Relaxed structures: amorphous SiO2/HfO2 with an oxide layer of 75% Ge and 25% Ga

Each slab has the added oxide between SiO2 below and HfO2 above. Learned potentials melted, quenched and relaxed it. DFT then relaxed only its middle, for up to 12 steps.

A slab (Ga2Ge6Hf24O111Si24), relaxed in r2SCAN:
167
Lattice="10.5 0 0 0 10.5 0 0 0 29" pbc="T T F"
O 7.251 0.693 5.289
O 0.292 7.362 5.32
O 4.544 0.043 5.373
O 1.915 9.595 5.445
O 9.718 9.804 5.405
O 3.735 7.748 5.514
O 0.119 4.393 5.738
O 5.562 2.706 5.763
Si 5.759 1.071 5.926
Si 0.486 8.895 5.889
Si 3.477 9.357 5.895
Si 8.717 0.44 6.021
O 9.642 1.796 6.019
O 4.323 5.068 6.019
Si 0.344 5.976 6.216
Si 3.5 6.407 6.476
Si 5.507 4.121 6.635
Si 10.071 3.192 6.732
O 1.92 6.02 6.694
O 6.832 5.11 6.766
O 9.479 6.137 7.146
O 5.866 0.78 7.523
O 8.721 3.647 7.497
O 0.529 8.757 7.524
O 3.595 9.379 7.524
O 8.28 10.356 7.493
Si 8.234 5.179 7.634
O 0.654 3.058 7.948
O 4.152 6.838 7.903
O 6.113 8.684 7.909
O 5.189 3.599 8.143
Si 6.819 10.139 8.176
Si 4.563 8.34 8.328
O 0.574 0.648 8.52
Si 0.458 9.596 8.896
Si 1.006 2.07 9.139
O 7.988 5.565 9.21
O 2.57 2.061 9.444
Si 5.482 3.068 9.656
O 9.575 9.441 9.715
O 1.652 8.984 9.752
O 7.072 10.198 9.763
O 4.43 8.807 9.868
O 4.801 1.67 10.154
O 6.98 2.824 10.289
O 4.912 4.365 10.424
O 0.401 2.499 10.561
Si 8.439 10.132 10.628
Si 3.314 1.567 10.795
Si 8.398 5.612 10.8
O 8.768 1.143 11.103
O 9.493 4.494 11.184
O 5.172 6.886 11.245
O 9.189 6.985 11.168
Si 1.891 9.247 11.321
O 2.652 0.201 11.392
Si 4.44 8.28 11.398
Si 7.478 1.996 11.614
Si 5.421 5.358 11.573
Si 0.252 3.642 11.69
O 7.05 5.335 11.693
O 1.633 4.523 11.852
O 2.894 8.12 11.88
O 0.459 9.064 12.025
O 8.349 9.229 11.982
O 3.286 2.563 12.07
O 6.455 0.885 12.174
Si 9.585 8.182 12.199
O 5.103 9.179 12.526
Si 2.965 4.026 12.669
O 4.315 4.967 12.728
O 7.799 2.924 12.909
O 0.005 2.953 13.141
Ge 5.949 10.35 13.466
O 9.801 7.608 13.667
Ge 9.066 2.665 14.09
O 2.545 3.931 14.239
O 5.037 0.962 14.461
O 6.785 9.397 14.653
O 8.876 1.03 14.754
O 7.813 6.156 14.892
O 5.282 4.068 15.249
Ge 9.29 6.999 15.184
O 8.914 3.827 15.394
O 0.678 9.986 15.429
Ge 3.602 4.414 15.528
O 0.232 6.089 15.776
O 3.201 6.077 15.93
Ge 10.008 0.619 16.066
Hf 5.093 1.807 16.191
O 0.345 2.161 16.17
Hf 6.985 4.906 16.201
O 8.95 8.278 16.328
Hf 7.072 8.847 16.504
Ga 2.138 9.859 16.48
O 6.885 2.721 16.616
O 3.393 3.038 16.668
Ge 1.694 6.555 16.72
O 6.133 7.11 16.758
O 3.616 0.396 16.857
Hf 10.32 3.879 16.997
O 6.215 0.159 17.241
O 1.957 8.17 17.316
O 8.905 0.223 17.536
O 8.571 5.264 17.505
O 1.429 5.2 17.778
O 5.609 4.944 17.852
O 1.396 0.215 17.977
Hf 2.702 1.844 18.289
Hf 7.464 1.818 18.269
O 9.1 2.978 18.349
O 5.049 1.944 18.493
O 1.04 2.928 18.522
Hf 5.544 6.914 18.714
O 4.346 8.538 18.821
O 7.049 8.596 18.755
Hf 5.203 10.259 19.104
O 10.338 8.294 19.289
Hf 8.519 4.666 19.432
Hf 8.83 9.52 19.392
Hf 5.057 3.951 19.498
Hf 1.422 9.449 19.469
Ga 1.578 4.383 19.561
O 7.008 3.247 19.674
O 3.18 3.299 19.675
O 3.321 0.404 19.811
O 7.1 0.458 19.841
O 4.009 5.822 19.757
O 10.427 5.292 19.915
O 6.969 5.95 19.902
O 10.439 0.25 19.971
O 1.731 4.498 21.522
O 5.231 4.496 21.52
O 8.728 4.499 21.523
O 1.732 9.749 21.519
O 5.229 9.745 21.521
O 8.728 9.748 21.518
O 1.731 1.775 21.715
O 5.23 1.772 21.715
O 8.729 1.774 21.714
O 1.729 7.023 21.713
O 5.23 7.021 21.715
O 8.729 7.023 21.714
Hf 3.479 0.658 22.006
Hf 6.979 0.658 22.005
Hf 10.48 0.661 22.002
Hf 3.478 5.907 22.003
Hf 6.979 5.907 22.006
Hf 10.479 5.909 22.006
Hf 1.731 3.244 23.106
Hf 5.231 3.242 23.104
Hf 8.73 3.243 23.106
Hf 1.731 8.494 23.102
Hf 5.23 8.491 23.104
Hf 8.73 8.494 23.102
O 3.48 2.094 23.533
O 6.98 2.093 23.532
O 10.48 2.095 23.53
O 3.481 4.535 23.477
O 6.977 4.534 23.478
O 10.479 4.537 23.479
O 3.479 7.343 23.529
O 6.98 7.343 23.531
O 10.48 7.346 23.53
O 3.479 9.784 23.478
O 6.98 9.784 23.477
O 10.479 9.787 23.472

A slab (Ga2Ge6Hf24O111Si24), relaxed in r2SCAN:
167
Lattice="10.5 0 0 0 10.5 0 0 0 29" pbc="T T F"
O 6.674 5.241 5.263
O 9.338 4.465 5.404
O 5.724 2.921 5.507
O 8.583 6.984 5.492
O 5.652 0.36 5.636
O 3.814 4.537 5.718
O 0.122 8.522 5.735
O 7.84 9.416 5.731
O 0.932 2.723 5.779
Si 8.158 5.497 5.893
O 5.369 8.294 5.883
O 1.144 0.239 5.978
Si 5.435 4.437 5.962
O 3.397 1.702 6.07
O 3.029 6.829 6.099
Si 9.041 8.372 6.149
Si 5.002 1.686 6.253
Si 6.322 9.556 6.297
Si 0.051 3.935 6.357
Si 1.845 1.586 6.48
O 1.177 5.092 6.58
O 2.973 9.179 6.624
Si 1.333 9.261 6.581
Si 2.759 5.348 6.681
Si 4.019 7.942 6.715
O 5.596 4.886 7.524
O 8.157 5.403 7.52
O 5.412 1.902 7.798
O 9.838 3.473 7.752
O 8.956 8.503 7.771
O 6.14 9.698 7.915
O 1.737 1.59 8.1
O 0.969 8.95 8.138
O 4.577 7.365 8.151
O 3.217 5.222 8.263
Si 8.679 4.283 8.57
Si 4.744 5.787 8.577
O 9.903 0.354 8.833
Si 9.995 9.21 8.783
O 7.448 3.324 9.028
Si 6.195 2.254 9.173
Si 0.78 1.181 9.353
O 4.113 9.929 9.521
Si 5.743 9.874 9.458
O 9.279 5.338 9.731
O 6.483 0.786 9.863
O 5.521 5.844 9.975
O 5.137 2.982 10.142
O 9.667 8.253 10.062
O 1.681 0.19 10.253
O 0.391 2.407 10.33
O 6.215 8.668 10.447
Si 9.307 6.731 10.616
Si 2.939 9.777 10.623
O 2.307 8.254 10.724
Ge 6.169 7.044 11.084
O 7.869 6.737 11.409
O 0.096 6.656 11.639
Si 5.175 3.316 11.725
Si 0.126 2.545 11.948
O 3.988 4.397 11.929
Si 1.464 7.526 11.891
O 3.613 10.164 12.03
O 9.07 2.929 12.122
O 6.525 4.036 12.189
O 5.061 6.822 12.446
O 2.369 6.301 12.464
O 0.413 1.069 12.62
O 4.847 1.968 12.559
O 1.054 3.666 12.657
Si 3.882 5.739 12.8
Si 4.518 0.481 13.088
O 1.284 8.599 13.086
O 8.382 0.053 13.245
Ga 8.021 3.894 13.168
O 5.871 10.178 13.391
Ge 9.877 0.601 13.95
Hf 1.208 5.003 14.081
O 9.502 5.034 14.158
Si 7.239 9.943 14.212
O 3.489 5.3 14.323
O 7.4 8.299 14.315
O 3.675 0.467 14.463
O 7.128 4.236 14.836
Ge 1.058 8.569 14.82
O 9.712 2.005 14.925
O 10.299 9.733 15.013
O 1.104 6.824 15.252
O 5.356 6.656 15.363
O 4.256 2.975 15.465
Ge 8.532 4.954 15.633
O 1.306 4.037 15.707
Ge 6.709 7.604 15.735
O 7.318 10.462 15.723
Ge 3.463 1.528 15.812
Hf 5.022 4.73 15.873
O 2.247 8.875 16.064
O 1.799 1.135 16.23
O 8.021 6.471 16.389
Hf 0.286 2.553 16.57
O 9.165 4.032 16.949
Hf 2.49 6.926 17.041
O 3.754 5.333 17.333
O 6.485 8.417 17.267
O 4.057 0.939 17.394
O 6.231 4.431 17.45
O 9.147 1.37 17.606
O 8.975 8.561 17.718
Hf 7.669 10.238 17.744
O 6.578 1.514 17.823
O 3.739 8.334 17.784
Hf 2.621 10.066 17.85
Hf 7.681 3.077 18.236
Ga 7.882 7.054 18.279
O 1.164 7.31 18.322
O 1.009 2.46 18.394
O 0.937 10.113 18.858
O 6.304 6.588 19.11
Hf 4.91 4.818 19.223
O 6.232 9.984 19.218
Hf 5.097 1.448 19.266
Hf 5.103 8.239 19.273
Hf 10.251 8.406 19.274
Hf 10.253 1.345 19.35
O 3.818 3.087 19.583
O 3.675 10.191 19.634
O 8.962 2.914 19.729
O 6.285 3.207 19.664
O 9.037 6.786 19.66
O 8.976 10.143 19.702
O 3.857 6.564 19.754
O 4.931 1.351 21.364
O 10.183 1.36 21.368
O 4.925 4.854 21.359
O 10.177 4.868 21.365
O 4.933 8.35 21.366
O 10.185 8.374 21.375
O 2.402 1.358 21.56
O 7.652 1.358 21.564
O 2.396 4.857 21.552
O 7.649 4.864 21.558
O 2.403 8.36 21.563
O 7.655 8.363 21.57
Hf 3.512 3.108 21.84
Hf 8.762 3.113 21.845
Hf 3.516 6.607 21.842
Hf 3.518 10.108 21.847
Hf 8.767 6.612 21.855
Hf 8.771 10.113 21.859
Hf 0.928 4.861 22.948
Hf 6.174 4.857 22.947
Hf 0.929 1.361 22.953
Hf 6.178 1.356 22.951
Hf 0.934 8.363 22.958
Hf 6.179 8.355 22.955
O 4.877 3.108 23.317
O 10.128 3.12 23.319
O 4.881 6.6 23.32
O 10.136 6.617 23.328
O 4.882 10.104 23.325
O 10.134 10.12 23.339
O 2.072 3.112 23.37
O 7.319 3.109 23.37
O 2.078 6.607 23.369
O 7.324 6.605 23.379
O 2.078 10.113 23.375
O 7.324 10.109 23.381

A slab (Ga2Ge6Hf24O111Si24), relaxed in r2SCAN:
167
Lattice="10.5 0 0 0 10.5 0 0 0 29" pbc="T T F"
O 9.456 5.36 5.314
O 6.75 5.894 5.335
O 4.896 7.964 5.31
O 4.37 0.25 5.61
O 0.571 7.324 5.61
O 1.628 4.806 5.696
O 2.514 9.02 5.711
O 4.18 5.397 5.768
Si 5.356 6.507 5.929
Si 0.357 5.767 6.049
Si 4.083 9.208 6.034
O 6.089 2.103 6.077
O 3.513 2.834 6.055
Si 8.049 5.33 6.141
O 0.042 10.028 6.064
Si 1.043 8.726 6.271
Si 4.574 1.642 6.428
Si 3.06 4.377 6.369
O 7.927 3.803 6.649
O 8.487 1.21 6.846
Si 7.349 2.369 7.058
Si 9.803 0.37 7.268
O 8.207 6.273 7.461
O 5.62 6.753 7.511
O 4.476 9.098 7.615
O 0.142 5.611 7.67
O 1.114 8.47 7.863
O 4.504 1.344 8.033
O 0.369 1.413 7.973
O 2.906 4.525 7.992
Si 4.758 7.742 8.449
O 9.441 9.755 8.397
O 6.78 2.412 8.594
Si 9.351 6.058 8.575
O 3.315 7.041 8.615
Si 0.017 8.71 9.021
Si 2.969 5.58 9.206
Si 5.519 1.611 9.258
O 9.591 7.439 9.334
Si 0.739 1.851 9.476
O 0.954 3.422 9.601
O 9.397 5.006 9.821
O 1.535 5.801 9.903
O 5.312 7.989 9.936
O 6.162 0.336 10.02
O 2.122 1.24 10.01
O 4.543 2.34 10.341
O 4.083 5.087 10.292
O 9.963 1.499 10.354
Si 0.418 4.711 10.354
O 0.567 9.138 10.476
Si 3.296 1.585 11.073
O 3.844 0.097 11.435
Si 6.651 0.041 11.548
O 8.251 0.077 11.588
Si 5.277 7.918 11.562
Si 9.178 1.392 11.735
O 8.222 2.724 11.845
Si 4.569 5.103 11.854
O 0.574 4.704 11.974
O 5.546 6.399 12.018
O 1.402 7.188 12.036
Si 0.718 8.63 12
O 6.317 9.04 12.045
O 2.785 2.324 12.421
O 5.48 3.892 12.409
O 3.904 8.269 12.385
O 6.091 1.165 12.604
O 3.159 5.259 12.692
Si 1.612 5.737 12.713
O 1.703 9.723 12.697
Si 3.326 9.736 12.684
O 10.18 1.077 12.94
Ge 6.771 2.78 12.851
O 9.99 8.623 13.077
O 3.649 0.04 14.048
Ga 2.849 1.826 14.156
O 1.034 5.949 14.23
O 7.334 2.966 14.455
Hf 10.346 10.369 14.489
O 8.512 5.698 14.685
Hf 9.712 7.195 14.69
O 1.32 1.411 15.198
O 6.388 7.463 15.226
O 4.295 2.083 15.29
O 1.137 8.913 15.252
O 3.615 6.243 15.45
O 9.15 1.053 15.458
O 8.823 8.761 15.495
Ga 4.678 0.231 15.727
O 6.496 10.338 15.669
Hf 8.152 4.185 15.899
Ge 5.28 6.301 15.87
O 2.259 3.762 15.966
O 5.864 4.64 15.978
Hf 1.853 5.717 16.126
O 10.009 3.508 16.219
O 4.049 9.102 16.236
Ge 7.682 0.997 16.32
Ge 0.987 2.651 16.526
O 10.438 6.621 16.456
Ge 2.351 8.998 16.525
Hf 7.118 8.535 16.779
Hf 5.02 2.999 16.932
O 7.072 2.496 16.97
O 2.122 7.506 17.438
O 1.866 10.378 17.449
O 5.503 6.895 17.514
O 4.872 1.029 17.561
O 8.181 10.378 17.579
O 8.033 4.973 17.768
O 1.339 5.264 18.145
O 8.529 7.677 18.158
O 1.314 2.356 18.257
Hf 0.234 7.263 18.331
O 3.967 3.795 18.374
O 6.275 8.979 18.722
Ge 8.172 6.094 19.039
O 0.086 9.088 19.104
Hf 4.984 0.03 19.329
Hf 1.379 0.352 19.261
Hf 4.846 7.332 19.318
O 3.752 8.924 19.345
Hf 2.385 4.287 19.395
Hf 8.556 10.034 19.474
O 9.825 6.159 19.775
O 6.843 0.712 19.916
O 9.987 0.906 19.858
O 3.187 1.018 19.912
O 3.299 6.056 19.859
O 6.696 6.399 19.907
O 1.447 4.85 21.529
O 8.448 4.847 21.532
O 4.954 4.851 21.531
O 1.447 10.1 21.528
O 4.957 10.1 21.53
O 8.448 10.098 21.533
O 1.447 2.123 21.721
O 4.949 2.125 21.723
O 8.447 2.123 21.729
O 1.449 7.374 21.721
O 4.952 7.375 21.724
O 8.45 7.373 21.726
Hf 3.199 1.011 22.012
Hf 6.698 1.007 22.018
Hf 10.197 1.008 22.015
Hf 3.2 6.26 22.012
Hf 6.7 6.258 22.016
Hf 10.198 6.259 22.014
Hf 1.448 3.594 23.11
Hf 4.949 3.594 23.113
Hf 8.448 3.594 23.116
Hf 1.451 8.844 23.111
Hf 4.953 8.844 23.113
Hf 8.451 8.843 23.115
O 3.197 2.446 23.536
O 6.696 2.444 23.543
O 10.199 2.446 23.54
O 3.198 4.886 23.482
O 6.698 4.884 23.489
O 10.197 4.886 23.487
O 3.2 7.696 23.538
O 6.7 7.693 23.542
O 10.202 7.696 23.538
O 3.2 10.137 23.481
O 6.699 10.134 23.491
O 10.199 10.136 23.488

A slab (Ga2Ge6Hf24O111Si24), relaxed in r2SCAN:
167
Lattice="10.5 0 0 0 10.5 0 0 0 29" pbc="T T F"
O 3.771 7.743 5.242
O 9.585 5.311 5.345
O 9.933 0.17 5.52
O 9.465 2.635 5.468
O 1.26 6.575 5.519
O 5.697 9.625 5.522
O 1.648 9.165 5.62
O 7.476 1.032 5.883
Si 2.315 7.725 5.938
O 9.752 8.157 5.898
O 6.062 6.858 6.013
Si 5.131 8.196 6.029
Si 10.224 6.617 6.083
Si 9.016 1.282 6.236
O 4.958 1.707 6.219
Si 0.182 9.459 6.236
Si 6.038 0.501 6.345
Si 9.757 3.975 6.273
O 5.662 4.224 6.587
O 0.708 3.971 6.99
Si 4.71 3.021 7.157
O 3.136 3.356 7.185
Si 5.891 5.716 7.187
O 8.655 4.036 7.462
O 2.402 7.455 7.548
O 4.741 8.423 7.599
O 9.818 6.382 7.655
O 0.458 9.829 7.811
O 6.136 0.165 7.905
O 9.345 1.273 7.857
Si 1.774 3.389 8.056
O 4.539 5.926 8.079
O 7.151 5.95 8.176
Si 8.667 5.42 8.296
Si 3.788 7.325 8.355
O 1.317 1.88 8.487
Si 0.189 0.711 8.645
O 5.104 2.772 8.701
Si 5.596 10.462 9.412
O 1.947 4.212 9.459
O 3.958 10.228 9.638
O 8.969 5.128 9.88
O 3.636 7.585 9.916
O 10.486 0.542 10.194
O 5.941 9.053 10.202
Si 5.128 2.58 10.28
O 5.939 1.189 10.43
Si 4.326 8.899 10.564
O 3.619 2.703 10.871
O 5.95 3.746 10.999
Si 2.466 3.85 10.964
O 8.84 7.329 11.237
Si 8.786 5.717 11.371
O 2.983 5.207 11.716
Si 0.057 0.324 11.774
O 1.313 3.229 11.903
O 9.422 9.725 12.033
O 3.928 8.881 12.094
O 7.518 5.194 12.219
O 1.52 10.36 12.289
Si 9.641 8.181 12.351
Si 6.276 4.212 12.5
O 9.979 5.389 12.451
O 10.064 1.605 12.642
O 0.705 7.841 12.64
Si 0.647 2.654 13.242
O 5.127 5.08 13.215
Si 3.516 5.265 13.259
Hf 2.378 8.85 13.256
O 6.513 2.861 13.407
O 8.836 7.973 13.787
O 3.321 6.785 13.972
O 2.781 4.113 14.096
Ge 9.762 5.239 14.183
O 1.586 1.751 14.268
O 10.391 3.626 14.307
O 3.438 9.756 14.81
O 8.172 5.059 14.92
O 0.731 9.348 14.858
Ge 6.154 2.165 14.965
Ge 9.919 8.122 15.128
O 7.073 0.728 15.2
O 4.4 1.754 15.245
O 0.011 6.469 15.227
Ge 0.972 0.527 15.366
Ge 3.745 6.783 15.785
Si 3.789 0.327 15.947
O 9.893 1.089 15.904
Hf 3.017 3.416 16.045
O 6.216 3.47 16.147
O 3.974 5.107 16.134
Ga 8.27 0.182 16.441
O 2.262 7.419 16.397
O 2.283 0.82 16.517
Ge 7.616 4.476 16.454
O 5.068 7.643 16.521
O 9.019 8.85 16.487
O 1.202 3.702 16.673
Ga 10.323 2.656 17.024
O 4.614 0.154 17.316
O 8.549 3.168 17.255
O 7.501 5.756 17.631
O 3.792 3.067 17.972
O 7.636 0.597 18.104
O 0.145 6.342 18.171
O 0.123 1.556 18.388
Hf 1.981 7.464 18.366
O 0.614 9.03 18.419
Hf 5.154 7.778 18.541
Hf 9.315 7.923 18.494
O 3.737 6.18 18.555
O 7.269 8.243 18.623
O 3.368 8.869 18.742
Hf 7.618 2.493 19.223
Hf 4.062 0.252 19.263
O 6.151 3.937 19.385
Hf 3.899 4.342 19.395
Hf 0.299 0.183 19.647
Hf 7.369 5.54 19.648
O 1.97 4.092 19.73
O 8.892 4.078 19.701
Hf 0.33 5.113 19.837
O 9.206 9.322 19.913
O 5.409 9.375 19.869
Hf 7.31 9.993 19.893
O 2.226 0.727 20.045
O 5.892 1.305 19.985
O 5.704 6.537 20.112
O 9.072 6.62 20.127
O 8.859 1.259 20.221
O 1.694 6.649 20.188
O 0.329 2.94 21.745
O 3.835 2.939 21.739
O 7.333 2.94 21.742
O 0.334 8.19 21.756
O 3.836 8.191 21.756
O 7.337 8.194 21.757
O 0.333 0.413 21.943
O 3.834 0.411 21.942
O 7.334 0.412 21.95
O 0.335 5.665 21.943
O 3.835 5.665 21.939
O 7.334 5.667 21.944
Hf 2.084 1.529 22.226
Hf 5.584 1.527 22.227
Hf 9.083 1.53 22.231
Hf 2.085 6.782 22.236
Hf 5.584 6.782 22.236
Hf 9.085 6.783 22.238
Hf 0.334 4.193 23.329
Hf 3.834 4.192 23.324
Hf 7.332 4.191 23.328
Hf 0.334 9.447 23.338
Hf 3.833 9.446 23.339
Hf 7.334 9.444 23.342
O 2.085 2.9 23.695
O 5.583 2.898 23.696
O 9.08 2.9 23.703
O 5.585 8.15 23.711
O 2.084 8.152 23.709
O 9.087 8.152 23.713
O 2.084 0.096 23.76
O 5.58 0.093 23.763
O 9.085 0.095 23.764
O 2.086 5.34 23.757
O 5.582 5.339 23.757
O 9.084 5.34 23.757

A slab (Ga2Ge6Hf24O111Si24), relaxed in r2SCAN:
167
Lattice="10.5 0 0 0 10.5 0 0 0 29" pbc="T T F"
O 0.125 0.099 5.412
O 0.422 7.996 5.469
O 2.744 9.601 5.619
O 8.546 9.056 5.715
O 8.246 1.367 5.836
Si 1.164 9.407 5.877
O 7.656 3.997 6.02
O 8.871 6.288 5.979
Si 9.131 0.048 6.118
Si 9.46 7.758 6.199
O 4.395 0.877 6.568
O 6.388 6.367 6.556
O 4.925 8.612 6.633
Si 7.792 2.586 6.826
Si 7.702 5.45 6.755
Si 3.871 9.848 6.803
O 3.899 6.18 7.276
Si 5.206 7.167 7.316
O 3.931 3.467 7.38
O 6.352 2.299 7.479
O 1.158 9.436 7.489
Si 4.771 2.083 7.612
O 9.299 10.493 7.748
O 9.624 7.905 7.835
O 8.867 2.793 8.037
Si 3.706 4.853 8.211
Si 10.282 9.322 8.295
O 7.91 5.144 8.36
O 3.472 9.816 8.391
O 2.251 5.004 8.91
O 5.641 7.363 8.881
O 4.45 1.598 9.125
Si 8.786 3.986 9.148
O 10.215 4.644 9.518
O 4.781 4.987 9.453
O 1.38 2.63 9.604
Si 3.74 0.246 9.695
Si 1.237 4.223 9.86
O 0.051 9.177 9.858
Si 5.245 6.403 10.132
O 2.315 0.456 10.492
O 8.204 3.255 10.471
O 7.363 0.723 10.602
O 9.981 1.212 10.673
O 4.888 10.104 10.66
Si 1.094 1.531 10.767
O 6.594 6.176 11.028
O 4.014 7.083 10.964
O 9.221 7.153 11.02
Si 8.506 1.771 11.092
Si 10.425 8.259 11.18
O 7.073 8.669 11.223
Si 6.385 10.119 11.28
O 1.683 4.541 11.38
O 1.383 7.599 11.5
Si 7.697 7.233 11.604
Si 2.887 7.374 12.109
O 1.192 2.194 12.233
O 9.907 9.287 12.322
O 8.364 1.949 12.707
Si 1.743 3.633 12.74
O 6.309 10.467 12.85
O 3.316 8.631 13.034
O 2.938 6.096 13.117
O 3.263 3.263 13.249
O 7.818 6.991 13.222
O 1.491 10.298 13.481
O 0.78 4.372 13.797
Si 0.02 9.707 13.76
O 7.612 4.284 13.972
O 3.996 0.392 14.052
Si 5.579 0.313 14.214
Ge 7.724 2.572 14.163
Si 2.836 9.738 14.151
O 5.908 2.03 14.349
O 9.72 0.428 14.448
Ge 8.149 5.844 14.491
Ge 4.279 3.109 14.65
O 0.052 8.367 14.645
Ge 3.616 6.044 14.713
O 4.82 4.759 14.85
O 4.453 7.472 15.104
O 9.718 5.875 15.313
O 6.135 9.836 15.364
Ge 0.684 4.703 15.563
O 8.304 2.106 15.738
Ga 6.001 8.026 15.734
O 2.578 9.453 15.707
O 2.187 5.823 15.762
O 7.181 6.54 15.789
O 0.981 3.017 15.989
O 3.735 2.417 16.076
Ge 9.475 0.664 16.171
Ga 9.848 7.916 16.218
O 8.73 9.531 16.471
O 0.51 0.596 17.143
O 0.516 5.033 17.408
Hf 2.236 2.613 17.487
O 0.799 7.894 17.467
O 6.217 8.064 17.59
O 6.053 4.32 17.671
O 8.853 7.402 17.706
Hf 2.165 9.549 17.682
O 6.137 0.956 17.76
O 8.537 4.35 17.781
O 3.375 7.849 17.778
O 3.12 0.819 17.888
O 8.662 1.061 17.868
O 3.147 4.422 17.856
Hf 7.324 6.013 18
Hf 2.123 6.203 18.026
Hf 7.299 9.825 18.073
Hf 7.274 2.704 18.161
O 0.666 2.67 18.982
Hf 4.673 4.369 19.241
Hf 9.996 4.448 19.175
Hf 4.65 0.911 19.267
Hf 10.15 0.928 19.256
Hf 4.749 7.944 19.276
Hf 10.061 7.881 19.289
O 0.694 9.669 19.306
O 5.876 6.19 19.377
O 0.71 6.204 19.546
O 5.892 9.658 19.536
O 5.902 2.666 19.599
O 8.63 9.591 19.617
O 3.405 2.635 19.663
O 8.672 2.682 19.735
O 8.601 6.092 19.722
O 3.393 6.158 19.708
O 3.382 9.595 19.663
O 4.532 0.89 21.351
O 9.784 0.892 21.363
O 4.532 4.397 21.356
O 9.783 4.394 21.364
O 4.532 7.89 21.353
O 9.785 7.889 21.363
O 2.005 0.89 21.549
O 2.003 4.394 21.544
O 2.002 7.888 21.549
O 7.257 0.892 21.553
O 7.258 4.392 21.553
O 7.256 7.892 21.556
Hf 3.121 2.643 21.831
Hf 8.374 2.641 21.844
Hf 3.123 6.142 21.836
Hf 8.374 6.144 21.847
Hf 3.12 9.64 21.833
Hf 8.372 9.642 21.845
Hf 0.54 0.89 22.944
Hf 5.782 0.89 22.938
Hf 0.54 4.391 22.945
Hf 5.786 4.392 22.941
Hf 0.537 7.889 22.947
Hf 5.782 7.891 22.942
O 4.489 2.643 23.305
O 9.744 2.642 23.318
O 9.742 6.147 23.324
O 4.488 6.15 23.314
O 4.489 9.643 23.306
O 9.745 9.643 23.317
O 1.687 2.644 23.36
O 6.931 2.641 23.365
O 1.686 6.137 23.367
O 6.93 6.14 23.369
O 1.687 9.638 23.366
O 6.931 9.642 23.369
